Relaxed crystal structures

LaN (P63mc), relaxed in r2SCAN:
{"group": "P6_3mc", "cell": {"a": 4.154, "c": 5.927}, "sites": [["La", "2b", "1/3", "2/3", 0], ["N", "2b", "1/3", "2/3", 0.4165]]}

HgS (P63mc), relaxed in r2SCAN:
{"group": "P6_3mc", "cell": {"a": 4.201, "c": 6.852}, "sites": [["Hg", "2b", "1/3", "2/3", 0], ["S", "2b", "1/3", "2/3", 0.3765]]}

SnS (P63mc), relaxed in r2SCAN:
{"group": "P6_3mc", "cell": {"a": 3.734, "c": 11.368}, "sites": [["Sn", "2b", "1/3", "2/3", 0], ["S", "2b", "1/3", "2/3", 0.372]]}
